Relaxed crystal structures

La2CdPdO6 (P21/c), relaxed in HSE06:
{"group": "P2_1/c", "cell": {"a": 5.628, "b": 5.922, "c": 9.823, "beta": 124.8}, "sites": [["La", "4e", 0.2663, 0.0611, 0.7486], ["Cd", "2a", 0, 0, 0], ["Pd", "2d", 0.5, 0, 0.5], ["O", "4e", 0.1577, 0.0436, 0.2672], ["O", "4e", 0.2631, 0.6831, 0.0521], ["O", "4e", 0.3855, 0.2181, 0.0628]]}

La2MgSiO6 (R-3), relaxed in HSE06:
{"group": "R-3", "cell": {"a": 5.394, "c": 13.098}, "sites": [["La", "6c", 0, 0, 0.2497], ["Si", "3a", 0, 0, 0], ["Mg", "3b", 0, 0, 0.5], ["O", "18f", 0.5532, 0.0227, 0.2547]]}

La2ScAlO6 (P21/c), relaxed in HSE06:
{"group": "P2_1/n", "cell": {"a": 5.538, "b": 5.548, "c": 7.834, "beta": 89.72}, "sites": [["La", "4e", 0.507, 0.0273, 0.7509], ["Sc", "2a", 0, 0, 0], ["Al", "2d", 0, 0, 0.5], ["O", "4e", 0.9245, 0.0144, 0.2603], ["O", "4e", 0.2318, 0.7108, 0.0401], ["O", "4e", 0.2905, 0.2289, 0.0407]]}

La2BeGeO6 (Fm-3m), relaxed in HSE06:
{"group": "Fm-3m", "cell": {"a": 7.503}, "sites": [["La", "8c", 0.25, 0.25, 0.25], ["Ge", "4a", 0, 0, 0], ["Be", "4b", 0.5, 0.5, 0.5], ["O", "24e", 0.2506, 0, 0]]}

BeO (Fm-3m), relaxed in HSE06:
{"group": "Fm-3m", "cell": {"a": 3.606}, "sites": [["Be", "4a", 0, 0, 0], ["O", "4b", 0.5, 0.5, 0.5]]}

La2MgHfO6 (P21/c), relaxed in HSE06:
{"group": "P2_1/n", "cell": {"a": 5.645, "b": 5.769, "c": 8.062, "beta": 90.27}, "sites": [["La", "4e", 0.5118, 0.0445, 0.7488], ["Mg", "2a", 0, 0, 0], ["Hf", "2d", 0, 0, 0.5], ["O", "4e", 0.9023, 0.0326, 0.2522], ["O", "4e", 0.2065, 0.7029, 0.0505], ["O", "4e", 0.297, 0.2078, 0.0536]]}

La2GaAlO6 (P21/c), relaxed in HSE06:
{"group": "P2_1/c", "cell": {"a": 7.689, "b": 5.435, "c": 5.404, "beta": 90.52}, "sites": [["La", "4e", 0.7448, 0.4993, 0.0065], ["Ga", "2a", 0, 0, 0], ["Al", "2b", 0.5, 0, 0], ["O", "4e", 0.2568, 0.9518, 0.0017], ["O", "4e", 0.0242, 0.2076, 0.7074], ["O", "4e", 0.4768, 0.2636, 0.7633]]}

La2ScGaO6 (P21/c), relaxed in HSE06:
{"group": "P2_1/n", "cell": {"a": 5.582, "b": 5.651, "c": 7.935, "beta": 89.75}, "sites": [["La", "4e", 0.5096, 0.0384, 0.7507], ["Sc", "2a", 0, 0, 0], ["Ga", "2d", 0, 0, 0.5], ["O", "4e", 0.9148, 0.0222, 0.2556], ["O", "4e", 0.218, 0.7061, 0.0454], ["O", "4e", 0.2945, 0.216, 0.0459]]}
